Relaxed structures from a DFT study of a Si dangling bond (backed by two Si and one O) near the interface of HfO2/SiO2 on Si(001)

They can include metastable forms and reference structures, such as a clean host or a free molecule. Learned potentials proposed many of the starting structures, and made any amorphous part.

A reaction's end (H6Hf33O130SSi122), relaxed in r2SCAN:
292
Lattice="10.8885 0 0 0 10.8885 0 1.0762 -0.3654 37.9438" pbc="T T T"
O 2.895 8.141 0.012
O 2.876 2.697 0.123
O 8.283 8.13 0.183
Si 4.033 3.845 0.28
Si 4.019 9.269 0.327
Si 9.446 9.265 0.256
H 5.847 10.836 0.272
Si 1.589 1.729 0.392
Si 1.884 6.926 0.4
Si 7.193 6.962 0.48
Si 7.575 1.86 0.561
Si 9.228 3.622 0.603
H 5.528 0.163 0.914
Si 2.816 0.017 1.54
Si 5.694 2.793 1.639
Si 0.187 8.111 1.555
Si 8.486 0.03 1.704
Si 3 5.409 1.736
Si 5.594 8.161 1.705
Si 8.304 5.393 1.8
Si 0.116 2.753 1.853
Si 4.261 1.36 2.934
Si 9.755 6.786 3.025
Si 1.526 9.505 2.961
Si 7.013 9.554 3.008
Si 1.554 4.123 3.096
Si 4.321 6.78 3.112
Si 9.788 1.284 3.188
Si 6.926 4.104 3.157
Si 5.617 0.011 4.354
Si 2.927 2.702 4.374
Si 8.347 2.696 4.432
Si 0.203 5.474 4.445
Si 2.901 8.174 4.369
Si 8.373 8.164 4.369
Si 5.632 5.457 4.527
Si 0.263 10.816 4.473
Si 4.276 9.53 5.747
Si 1.602 1.345 5.787
Si 6.971 1.347 5.762
Si 4.247 4.06 5.793
Si 9.724 4.076 5.777
Si 1.561 6.834 5.776
Si 7.039 6.827 5.805
Si 9.728 9.489 5.781
Si 8.355 -0.013 7.102
Si 0.209 2.711 7.127
Si 5.633 2.713 7.13
Si 2.903 5.455 7.125
Si 5.647 8.182 7.135
Si 2.947 -0.003 7.157
Si 8.38 5.439 7.16
Si 11.083 8.147 7.155
Si 9.708 1.348 8.472
Si 4.309 1.365 8.519
Si 1.555 4.101 8.487
Si 6.99 4.068 8.495
Si 4.284 6.795 8.488
Si 9.735 6.796 8.533
Si 1.561 9.513 8.496
Si 7.021 9.536 8.498
Si 11.049 -0.034 9.827
Si 2.949 2.771 9.834
Si 5.689 0.014 9.867
Si 8.341 2.695 9.851
Si 5.64 5.433 9.859
Si 11.09 5.431 9.882
Si 2.941 8.165 9.856
Si 8.36 8.166 9.876
Si 1.555 1.368 11.073
Si 9.677 4.073 11.196
Si 1.576 6.808 11.22
Si 6.981 6.804 11.223
Si 4.346 9.524 11.196
Si 7.021 1.348 11.288
Si 4.31 4.093 11.274
Si 9.699 9.525 11.268
Si 2.96 0.075 12.405
Si 11.055 2.645 12.435
Si 8.332 5.45 12.58
Si 2.958 5.504 12.608
Si 5.673 8.172 12.633
Si 11.103 8.163 12.583
Si 8.324 -0.049 12.7
Si 5.672 2.719 12.661
Si 1.522 4.03 13.715
Si 1.662 9.598 13.753
Si 4.273 1.302 13.936
Si 9.78 1.315 13.933
Si 9.727 6.805 13.938
Si 7.006 4.11 14.037
Si 4.246 6.91 14.052
Si 6.995 9.472 14.16
Si 2.618 2.509 15.073
Si 10.933 5.173 15.079
Si 0.553 0.176 15.173
Si 8.723 2.958 15.196
Si 3.272 8.764 15.23
Si 5.088 10.391 15.247
Si 5.842 5.758 15.318
Si 8.235 7.838 15.467
O 1.563 1.383 15.62
O 9.84 4.074 15.686
O 7.054 6.756 15.773
H 0.838 5.8 16.159
O 3.05 3.331 16.408
O 8.175 2.179 16.526
H 5.364 -0.063 16.647
O 11.193 10.241 16.575
O 5.097 5.412 16.725
O 2.485 8.647 16.698
O 8.906 8.097 16.953
Si 1.279 9.358 17.548
O 6.472 3.56 17.884
Si 7.853 2.722 18.017
Si 2.585 3.382 17.958
O 10.023 5.913 17.987
O 1.062 3.977 18.079
Si 5.306 4.653 18.128
Si 9.78 7.504 18.197
O 11.22 8.242 18.235
O 9.219 3.474 18.509
O 2.676 1.896 18.564
O 3.821 4.21 18.642
Si 10.496 4.498 18.648
O 1.959 10.26 18.706
O 7.431 1.518 18.983
O 5.941 5.579 19.296
Si 2.067 0.766 19.529
O 8.999 7.744 19.629
O 0.567 1.293 19.894
O 6.664 10.083 19.99
O 10.723 4.757 20.218
Si 7.53 0.557 20.264
O 9.128 0.273 20.434
Si 6.386 5.2 20.81
O 2.933 0.596 20.877
Si 10.388 1.048 21.056
O 7.831 4.544 21.081
Si 9.199 8.003 21.223
Hf 5.998 8.814 21.322
O 5.285 4.168 21.442
O 6.384 6.675 21.509
O 10.371 8.966 21.577
O 7.082 1.219 21.659
O 3.254 5.771 21.664
Hf 9.719 4.479 21.829
O 10.03 2.433 21.9
O 4.144 8.246 21.875
O 9.325 6.595 22.08
O 7.861 8.584 22.055
O 2.853 3.156 22.171
Si 3.889 4.38 22.196
O 1.547 7.708 22.153
O 11.037 0.293 22.338
Si 3.013 7.2 22.369
O 5.389 10.294 22.584
Hf 3.151 1.048 22.791
O 11.293 4.827 23.145
Hf 0.691 9.248 23.122
Hf 7.585 6.653 23.333
O 2.583 9.97 23.29
Hf 6.58 0.862 23.546
O 4.905 1.974 23.589
O 1.59 1.825 23.733
O 6.471 5.026 23.82
O 3.84 4.617 23.853
Hf 10.435 1.554 23.959
O 8.409 1.998 24.01
O 8.861 4.88 23.95
O 3.347 7.225 24.045
O 5.88 7.634 24.033
Hf 4.436 9.211 24.131
Hf 1.846 3.841 24.174
Hf 10.43 6.048 24.733
O 11.461 7.845 24.66
O 10.635 10.616 24.734
O 8.729 7.469 24.787
O 6.219 10.16 24.901
Hf 7.503 3.623 25.012
Hf 5.041 5.941 24.983
O 3.718 0.35 25.059
O 11.001 3.086 25.259
O 1.38 5.496 25.465
O 6.583 1.687 25.552
Hf 4.544 2.214 25.724
O 2.718 3.024 25.899
O 5.588 4.028 25.93
Hf 2.155 7.332 26.007
O 3.717 8.786 26.032
O 6.697 6.291 26.323
O 3.76 6.04 26.505
O 8.601 9.786 26.523
O 9.79 6.012 26.606
Hf 6.816 -0.232 26.767
O 1.458 0.788 26.849
Hf 8.297 7.604 26.785
Hf 10.522 10.433 26.788
O 7.996 3.776 26.904
O 1.284 9.135 26.868
Hf 3.022 10.487 26.908
O 9.926 1.466 27.034
Hf 0.943 2.729 27.158
O 4.693 0.903 27.355
O 6.498 8.831 27.572
Hf 6.51 4.934 27.892
O 9.976 7.965 28.014
O 1.942 6.917 28.067
O 7.268 1.148 28.197
O 10.393 3.93 28.197
O 2.245 3.81 28.315
Hf 8.878 2.514 28.373
O 4.907 3.682 28.456
Hf 3.381 5.491 28.488
O 8.026 6.191 28.546
Hf 9.959 5.873 28.746
O 5.225 6.407 28.849
O 2.783 9.726 28.868
O 10.625 10.35 28.872
Hf 0.84 8.529 28.974
Hf 5.599 1.893 29.208
O 0.937 1.884 29.339
O 7.302 3.489 29.402
Hf 5.763 8.345 29.406
O 5.408 10.497 29.667
O 3.731 1.518 29.9
O 11.07 6.96 30.11
Hf 2.367 2.989 30.194
O 9.291 1.907 30.266
O 2.912 5.135 30.376
O 7.38 8.221 30.384
Hf 3.603 10.371 30.531
Hf 10.908 0.512 30.576
O 9.54 4.695 30.721
O 4.412 8.491 30.921
O 0.938 9.381 30.881
O 5.854 2.522 31.238
Hf 7.933 3.269 31.388
O 1.947 0.875 31.602
O 1.061 3.713 31.634
Si 10.585 4.533 31.933
Si 7.714 8.423 31.952
O 3.508 3.401 32.067
O 7.073 4.949 32.077
Hf 11.169 7.894 32.138
O 9.177 7.861 32.205
O 9.889 0.105 32.261
O 2.399 7.239 32.273
O 7.469 9.969 32.332
Hf 2.522 5.208 32.45
Si 4.833 2.613 32.512
O 7.817 1.726 32.608
O 11.242 5.841 32.602
O 3.194 9.852 32.72
O 6.505 7.609 32.773
Si 8.422 0.27 32.915
O 4.258 1.129 32.879
Si 2.741 0.496 32.995
O 9.766 3.623 33.037
O 4.72 5.965 32.952
Hf 4.043 7.979 33.007
Si 6.37 5.956 33.092
O 5.444 3.322 33.849
O 11.195 8.732 33.936
O 1.911 0.808 34.307
O 2.397 5.166 34.411
O 8.307 0.121 34.54
O 7.17 5.851 34.514
Si 9.988 3.482 34.697
O 3.381 7.558 34.843
O 11.5 2.911 35.057
O 8.765 2.59 35.213
O 9.657 4.961 35.245
O 9.23 7.498 35.238
O 3.489 2.546 35.327
Si 1.948 1.985 35.431
Si 5.116 2.812 35.379
Si 2.387 6.402 35.45
Si 10.738 8.147 35.36
Si 7.842 1.295 35.545
O 6.224 1.606 35.548
Si 8.483 6.078 35.46
O 11.78 6.965 35.727
H 5.846 8.005 36.021
S 5.896 9.322 36.293
O 5.419 3.828 36.623
O 10.806 9.221 36.609
O 1.838 1.3 36.897
O 2.77 5.796 36.916
O 8.268 0.872 37.034
O 7.87 5.975 36.963
H 10.788 3.69 37.22

A reaction's end (H6Hf33O130SSi122), relaxed in r2SCAN:
292
Lattice="10.8885 0 0 0 10.8885 0 1.0762 -0.3654 37.9438" pbc="T T T"
O 2.865 2.719 0.141
O 8.308 8.115 0.197
Si 4.038 3.852 0.282
Si 2.025 7.068 0.347
Si 9.463 9.261 0.254
Si 1.596 1.73 0.413
Si 7.198 6.966 0.489
Si 4.116 9.377 0.521
Si 7.518 1.799 0.572
Si 9.187 3.578 0.606
Si 0.254 8.148 1.531
Si 2.807 0.049 1.649
Si 8.487 0.012 1.71
Si 5.676 2.776 1.653
Si 3.031 5.47 1.704
Si 8.309 5.383 1.794
Si 5.643 8.158 1.791
Si 0.106 2.761 1.852
Si 4.274 1.377 2.984
Si 9.792 6.792 2.99
Si 1.515 9.523 3.018
Si 1.567 4.16 3.062
Si 7.044 9.568 3.057
Si 9.786 1.288 3.192
Si 6.929 4.099 3.159
Si 4.339 6.776 3.153
Si 5.632 0.022 4.389
Si 2.931 2.74 4.378
Si 8.351 2.7 4.44
Si 0.217 5.485 4.437
Si 2.911 8.181 4.395
Si 8.414 8.161 4.373
Si 0.248 10.832 4.507
Si 5.648 5.447 4.551
Si 1.608 1.37 5.79
Si 6.984 1.358 5.787
Si 4.251 4.069 5.817
Si 9.736 4.086 5.775
Si 1.566 6.838 5.79
Si 7.062 6.83 5.807
Si 4.286 9.536 5.768
Si 9.733 9.492 5.81
Si 8.359 -0.008 7.124
Si 0.215 2.724 7.136
Si 5.638 2.72 7.149
Si 2.91 5.466 7.144
Si 5.664 8.184 7.142
Si 2.952 0.014 7.163
Si 8.395 5.444 7.167
Si 0.206 8.152 7.173
Si 4.315 1.371 8.533
Si 9.718 1.356 8.483
Si 1.561 4.109 8.501
Si 7.001 4.077 8.504
Si 4.296 6.804 8.499
Si 9.744 6.8 8.546
Si 1.572 9.524 8.506
Si 7.026 9.541 8.514
Si 11.057 -0.026 9.838
Si 2.956 2.778 9.845
Si 5.693 0.017 9.88
Si 8.348 2.702 9.859
Si 5.65 5.44 9.87
Si 11.098 5.437 9.895
Si 2.952 8.175 9.865
Si 8.367 8.171 9.887
Si 1.563 1.374 11.083
Si 9.683 4.078 11.206
Si 1.585 6.816 11.227
Si 6.989 6.811 11.234
Si 4.352 9.53 11.21
Si 7.027 1.353 11.297
Si 4.318 4.099 11.282
Si 9.706 9.531 11.277
Si 2.966 0.081 12.416
Si 11.061 2.65 12.442
Si 2.965 5.51 12.615
Si 8.339 5.455 12.588
Si 5.679 8.177 12.643
Si 11.11 8.169 12.591
Si 8.329 -0.044 12.707
Si 5.678 2.723 12.67
Si 1.528 4.035 13.72
Si 1.668 9.603 13.761
Si 4.28 1.306 13.946
Si 9.786 1.319 13.938
Si 9.733 6.81 13.945
Si 7.012 4.115 14.043
Si 4.252 6.915 14.058
Si 7 9.478 14.168
Si 2.623 2.513 15.078
Si 10.94 5.177 15.086
Si 0.557 0.18 15.18
Si 8.73 2.962 15.2
Si 3.277 8.767 15.237
Si 5.846 5.763 15.323
Si 5.093 10.395 15.258
Si 8.239 7.842 15.471
O 1.567 1.387 15.626
O 9.846 4.078 15.691
O 7.058 6.76 15.779
H 0.846 5.805 16.165
O 3.053 3.338 16.411
O 8.179 2.181 16.526
O 11.195 10.242 16.579
H 5.368 -0.06 16.658
O 5.097 5.416 16.728
O 2.486 8.645 16.703
O 8.909 8.101 16.957
Si 1.28 9.357 17.552
O 6.475 3.564 17.881
Si 7.853 2.723 18.016
Si 2.587 3.384 17.961
O 10.023 5.913 17.986
O 1.063 3.978 18.084
Si 5.306 4.654 18.129
Si 9.781 7.503 18.2
O 11.22 8.241 18.239
O 9.22 3.473 18.512
O 2.68 1.895 18.561
O 3.823 4.21 18.645
Si 10.496 4.498 18.65
O 1.961 10.26 18.708
O 7.426 1.517 18.977
O 5.941 5.58 19.297
Si 2.069 0.767 19.527
O 8.994 7.74 19.628
O 0.569 1.297 19.888
O 6.668 10.078 19.979
O 10.721 4.76 20.219
Si 7.531 0.553 20.255
O 9.131 0.273 20.422
Si 6.383 5.196 20.81
O 2.935 0.594 20.874
Si 10.389 1.047 21.049
O 7.827 4.539 21.079
Si 9.192 7.999 21.221
Hf 5.996 8.81 21.311
O 5.281 4.162 21.439
O 6.38 6.671 21.51
O 7.083 1.214 21.65
O 10.363 8.964 21.572
O 3.25 5.765 21.657
Hf 9.714 4.477 21.828
O 10.027 2.43 21.895
O 4.143 8.24 21.875
O 9.319 6.592 22.078
O 1.545 7.705 22.14
O 7.855 8.582 22.052
O 2.844 3.152 22.166
Si 3.884 4.373 22.191
O 11.04 0.292 22.328
Si 3.009 7.193 22.362
O 5.387 10.289 22.57
Hf 3.144 1.044 22.789
O 11.288 4.826 23.142
Hf 0.686 9.242 23.114
Hf 7.579 6.649 23.332
O 2.577 9.963 23.281
Hf 6.574 0.86 23.535
O 4.9 1.972 23.576
O 1.583 1.822 23.732
O 3.834 4.61 23.848
O 6.466 5.02 23.816
O 8.855 4.875 23.947
Hf 10.428 1.551 23.952
O 8.402 1.996 24.002
O 3.341 7.215 24.037
O 5.875 7.627 24.035
Hf 4.432 9.203 24.116
Hf 1.838 3.838 24.171
O 11.455 7.834 24.648
Hf 10.423 6.04 24.734
O 10.621 10.608 24.718
O 8.724 7.461 24.789
O 6.215 10.157 24.884
O 3.712 0.349 25.042
Hf 7.496 3.618 25.009
Hf 5.035 5.934 24.98
O 10.991 3.086 25.252
O 6.575 1.682 25.542
O 1.375 5.489 25.464
Hf 4.536 2.213 25.712
O 2.71 3.02 25.896
O 5.58 4.022 25.925
Hf 2.152 7.327 25.998
O 3.708 8.784 26.015
O 6.693 6.281 26.323
O 3.758 6.036 26.502
O 8.593 9.772 26.52
O 9.78 6 26.608
Hf 6.811 -0.238 26.75
O 1.445 0.785 26.831
Hf 8.29 7.593 26.784
O 1.27 9.129 26.849
Hf 10.513 10.431 26.772
O 7.984 3.77 26.903
Hf 3.011 10.485 26.887
O 9.909 1.463 27.014
Hf 0.934 2.727 27.155
O 4.676 0.904 27.342
O 6.47 8.829 27.547
Hf 6.5 4.93 27.896
O 9.965 7.947 28.016
O 1.945 6.918 28.055
O 7.253 1.139 28.184
O 10.376 3.922 28.199
O 2.229 3.815 28.312
Hf 8.863 2.504 28.359
O 4.895 3.684 28.456
Hf 3.377 5.489 28.49
O 8.016 6.179 28.554
Hf 9.951 5.864 28.753
O 2.779 9.711 28.84
O 10.611 10.343 28.849
O 5.223 6.412 28.854
Hf 0.83 8.519 28.956
Hf 5.581 1.88 29.197
O 0.919 1.883 29.314
O 7.287 3.47 29.4
Hf 5.768 8.361 29.393
O 5.39 10.505 29.652
O 3.709 1.515 29.89
O 11.088 6.943 30.098
Hf 2.345 2.99 30.194
O 9.271 1.881 30.255
O 7.432 8.309 30.304
O 2.905 5.128 30.374
Hf 3.573 10.369 30.506
Hf 10.892 0.51 30.55
O 9.521 4.675 30.743
O 0.938 9.392 30.849
O 4.427 8.509 30.92
O 5.843 2.479 31.237
Hf 7.924 3.232 31.381
O 1.902 0.929 31.584
O 1.046 3.718 31.635
Si 7.767 8.405 31.882
Si 10.569 4.527 31.956
O 3.5 3.405 32.057
O 7.047 4.88 32.084
O 9.223 7.843 32.135
Hf 11.218 7.894 32.127
O 2.388 7.233 32.246
O 9.919 0.106 32.271
Hf 2.506 5.222 32.45
O 7.512 9.931 32.358
Si 4.812 2.603 32.499
O 7.818 1.694 32.62
O 11.229 5.837 32.617
O 6.57 7.541 32.637
O 3.092 9.853 32.635
Si 8.455 0.252 32.924
O 4.221 1.118 32.87
Si 2.688 0.495 32.96
O 4.727 5.986 32.968
Hf 4.078 7.998 32.99
O 9.768 3.607 33.069
Si 6.38 5.939 33.068
O 5.425 3.309 33.838
O 11.187 8.714 33.936
H 5.669 -0.267 34.071
O 1.905 0.795 34.308
O 2.392 5.155 34.418
O 7.167 5.853 34.497
O 8.317 0.106 34.554
Si 9.988 3.474 34.727
O 3.296 7.59 34.799
S 5.51 9.478 34.752
O 11.504 2.902 35.085
O 9.209 7.498 35.235
O 3.491 2.525 35.336
O 8.79 2.556 35.27
O 9.628 4.947 35.274
Si 1.948 1.966 35.442
Si 5.112 2.811 35.371
Si 2.365 6.415 35.429
Si 10.724 8.128 35.357
H 4.403 9.905 35.382
O 6.219 1.595 35.514
Si 8.461 6.079 35.465
Si 7.84 1.275 35.563
O 11.742 6.926 35.734
O 5.432 3.81 36.621
O 10.803 9.21 36.602
O 1.865 1.263 36.904
O 2.841 5.898 36.902
O 7.844 6.003 36.97
O 8.166 0.799 37.06
H 10.743 3.637 37.22
H 5.935 9.659 37.359
O 4.138 7.902 37.853

A reaction's end (H6Hf33O130SSi122), relaxed in r2SCAN:
292
Lattice="10.8885 0 0 0 10.8885 0 1.0762 -0.3654 37.9438" pbc="T T T"
H 4.404 1.307 0.003
O 2.859 8.211 0.043
O 2.753 2.838 0.175
O 8.267 8.122 0.178
Si 4.011 3.875 0.296
Si 9.427 9.26 0.258
Si 1.569 1.743 0.407
Si 1.882 6.96 0.404
Si 4.06 9.249 0.385
Si 7.197 6.937 0.48
Si 7.513 1.831 0.565
Si 9.19 3.583 0.615
Si 2.835 0.022 1.547
Si 0.169 8.116 1.561
Si 8.447 0.017 1.699
Si 5.659 2.789 1.658
Si 2.99 5.443 1.746
Si 5.614 8.133 1.737
Si 8.298 5.374 1.806
Si 0.079 2.73 1.871
Si 4.252 1.357 2.956
Si 9.741 6.782 3.029
Si 1.513 9.52 2.96
Si 6.999 9.555 3.027
Si 1.536 4.124 3.086
Si 4.304 6.788 3.141
Si 9.744 1.272 3.199
Si 6.903 4.101 3.166
Si 5.602 0.01 4.373
Si 2.908 2.706 4.377
Si 8.322 2.696 4.444
Si 0.19 5.471 4.447
Si 2.881 8.189 4.38
Si 8.361 8.159 4.378
Si 5.616 5.455 4.543
Si 0.239 10.817 4.477
Si 1.581 1.35 5.788
Si 6.955 1.346 5.778
Si 4.228 4.057 5.802
Si 9.708 4.076 5.782
Si 1.546 6.834 5.78
Si 7.024 6.827 5.815
Si 4.259 9.533 5.763
Si 9.715 9.484 5.79
Si 8.343 -0.015 7.111
Si 5.614 2.712 7.141
Si 11.081 2.712 7.134
Si 2.889 5.457 7.132
Si 5.632 8.182 7.144
Si 2.927 0.003 7.164
Si 8.367 5.438 7.167
Si 11.069 8.144 7.163
Si 9.694 1.347 8.479
Si 4.291 1.366 8.528
Si 1.54 4.103 8.493
Si 6.976 4.068 8.501
Si 4.27 6.795 8.496
Si 9.721 6.795 8.541
Si 1.546 9.513 8.502
Si 7.007 9.536 8.505
Si 11.035 -0.033 9.833
Si 2.934 2.774 9.841
Si 5.674 0.014 9.873
Si 8.327 2.695 9.856
Si 5.628 5.434 9.866
Si 11.077 5.431 9.889
Si 2.928 8.166 9.861
Si 8.346 8.166 9.882
Si 1.542 1.368 11.078
Si 9.664 4.072 11.202
Si 1.564 6.809 11.225
Si 6.969 6.804 11.229
Si 4.333 9.524 11.202
Si 7.008 1.348 11.294
Si 4.297 4.094 11.279
Si 9.686 9.526 11.274
Si 2.948 0.075 12.409
Si 11.043 2.645 12.439
Si 2.947 5.505 12.613
Si 8.321 5.451 12.584
Si 5.662 8.173 12.638
Si 11.092 8.165 12.588
Si 8.312 -0.048 12.705
Si 5.66 2.72 12.666
Si 1.512 4.03 13.717
Si 1.651 9.599 13.759
Si 4.262 1.301 13.939
Si 9.77 1.315 13.937
Si 9.716 6.806 13.941
Si 6.996 4.111 14.041
Si 4.236 6.91 14.056
Si 6.985 9.473 14.165
Si 2.61 2.511 15.075
Si 10.924 5.174 15.081
Si 0.544 0.179 15.179
Si 8.715 2.959 15.198
Si 3.263 8.765 15.233
Si 5.834 5.76 15.32
Si 5.078 10.392 15.252
Si 8.227 7.838 15.47
O 1.553 1.387 15.625
O 9.831 4.076 15.689
O 7.045 6.757 15.777
H 0.831 5.803 16.16
O 3.048 3.333 16.407
O 8.169 2.18 16.528
O 11.186 10.244 16.581
H 5.352 -0.062 16.652
O 5.089 5.413 16.729
O 2.477 8.646 16.701
O 8.9 8.097 16.955
Si 1.273 9.358 17.551
O 6.471 3.564 17.888
Si 7.85 2.724 18.018
Si 2.584 3.382 17.957
O 10.019 5.912 17.987
O 1.06 3.976 18.078
Si 5.302 4.655 18.13
Si 9.776 7.503 18.198
O 11.214 8.242 18.238
O 9.218 3.473 18.511
O 2.678 1.894 18.559
O 3.818 4.209 18.645
Si 10.495 4.498 18.647
O 1.956 10.259 18.709
O 7.427 1.519 18.982
O 5.938 5.583 19.297
Si 2.069 0.767 19.527
O 8.994 7.742 19.629
O 0.572 1.298 19.893
O 6.669 10.082 19.987
O 10.726 4.759 20.216
Si 7.534 0.557 20.26
O 9.133 0.275 20.427
Si 6.39 5.202 20.808
O 2.938 0.597 20.875
Si 10.391 1.05 21.053
O 7.835 4.546 21.076
Si 9.201 8.004 21.221
Hf 6.004 8.814 21.32
O 5.292 4.167 21.441
O 6.389 6.676 21.509
O 10.376 8.965 21.571
O 7.09 1.218 21.657
O 3.26 5.771 21.661
Hf 9.722 4.48 21.826
O 10.032 2.433 21.898
O 4.15 8.247 21.874
O 9.33 6.595 22.079
O 1.553 7.708 22.148
O 7.866 8.586 22.056
O 2.858 3.157 22.169
Si 3.895 4.38 22.193
O 11.038 0.293 22.334
Si 3.018 7.199 22.365
O 5.393 10.296 22.579
Hf 3.158 1.048 22.787
O 11.298 4.827 23.141
Hf 0.696 9.248 23.116
Hf 7.59 6.654 23.331
O 2.587 9.97 23.286
Hf 6.585 0.862 23.543
O 4.912 1.976 23.585
O 1.595 1.824 23.728
O 3.846 4.617 23.85
O 6.477 5.025 23.817
O 8.866 4.88 23.948
Hf 10.44 1.553 23.956
O 8.415 1.998 24.008
O 3.352 7.225 24.041
O 5.885 7.634 24.032
Hf 4.441 9.21 24.125
Hf 1.851 3.841 24.169
Hf 10.436 6.048 24.728
O 11.467 7.844 24.654
O 10.64 10.615 24.73
O 8.736 7.47 24.785
O 6.226 10.16 24.895
Hf 7.509 3.623 25.009
Hf 5.047 5.941 24.979
O 3.725 0.35 25.052
O 11.007 3.087 25.254
O 6.589 1.686 25.549
O 1.387 5.496 25.46
Hf 4.55 2.215 25.719
O 2.724 3.024 25.894
O 5.594 4.028 25.929
Hf 2.162 7.333 26.001
O 3.724 8.786 26.027
O 6.706 6.289 26.319
O 3.766 6.042 26.5
O 8.609 9.787 26.519
O 9.798 6.011 26.603
Hf 6.824 -0.231 26.76
O 1.464 0.789 26.841
Hf 8.305 7.604 26.78
Hf 10.529 10.433 26.783
O 8.004 3.776 26.901
O 1.29 9.135 26.861
Hf 3.029 10.488 26.899
O 9.934 1.466 27.029
Hf 0.951 2.73 27.152
O 4.699 0.904 27.35
O 6.505 8.831 27.562
Hf 6.519 4.933 27.89
O 9.984 7.965 28.01
O 1.95 6.919 28.061
O 7.276 1.147 28.192
O 10.401 3.93 28.194
O 2.254 3.815 28.307
Hf 8.887 2.513 28.369
O 4.915 3.684 28.457
Hf 3.39 5.496 28.484
O 8.034 6.191 28.543
Hf 9.967 5.874 28.743
O 5.235 6.408 28.843
O 2.79 9.729 28.858
O 10.636 10.349 28.868
Hf 0.849 8.528 28.969
Hf 5.608 1.893 29.204
O 0.951 1.885 29.332
O 7.312 3.487 29.398
Hf 5.775 8.346 29.396
O 5.416 10.498 29.661
O 3.741 1.519 29.896
O 11.078 6.961 30.107
Hf 2.378 2.995 30.185
O 9.304 1.905 30.261
O 2.917 5.144 30.37
O 7.391 8.225 30.375
Hf 3.61 10.371 30.52
Hf 10.922 0.511 30.568
O 9.548 4.694 30.72
O 4.416 8.487 30.901
O 0.957 9.381 30.876
O 5.866 2.521 31.236
Hf 7.945 3.266 31.385
O 1.962 0.872 31.601
O 1.07 3.715 31.627
Si 10.594 4.534 31.931
Si 7.724 8.419 31.945
O 3.513 3.405 32.05
O 7.08 4.947 32.06
Hf 11.179 7.897 32.135
O 9.902 0.093 32.246
O 9.188 7.859 32.196
O 2.408 7.24 32.263
O 7.477 9.966 32.327
Hf 2.527 5.21 32.446
Si 4.841 2.629 32.504
O 7.836 1.721 32.608
O 11.254 5.841 32.601
O 3.234 9.861 32.715
O 6.518 7.602 32.762
Si 8.439 0.262 32.906
O 4.272 1.15 32.892
O 4.732 5.965 32.939
Si 2.762 0.5 32.991
O 9.784 3.622 33.038
Hf 4.064 7.968 32.979
Si 6.384 5.949 33.087
O 5.431 3.373 33.832
O 11.195 8.735 33.933
O 1.933 0.8 34.309
O 2.433 5.201 34.409
O 8.341 0.102 34.532
O 7.195 5.826 34.498
Si 10.02 3.481 34.698
O 3.399 7.61 34.83
O 11.54 2.922 35.05
O 8.823 2.561 35.22
O 9.674 4.954 35.25
O 9.242 7.487 35.239
O 3.517 2.53 35.332
O 6.257 1.618 35.422
Si 1.972 1.98 35.432
Si 5.139 2.821 35.355
Si 2.42 6.442 35.444
Si 10.743 8.148 35.359
Si 7.865 1.286 35.521
Si 8.491 6.067 35.46
O 11.805 6.984 35.723
H 5.079 9.763 35.869
S 6.152 9.198 36.457
O 5.447 3.785 36.635
O 10.795 9.22 36.612
O 1.85 1.288 36.893
O 2.811 5.84 36.909
O 8.202 0.868 37.033
O 7.883 5.949 36.963
H 10.747 3.639 37.226
H 5.878 0.591 37.428
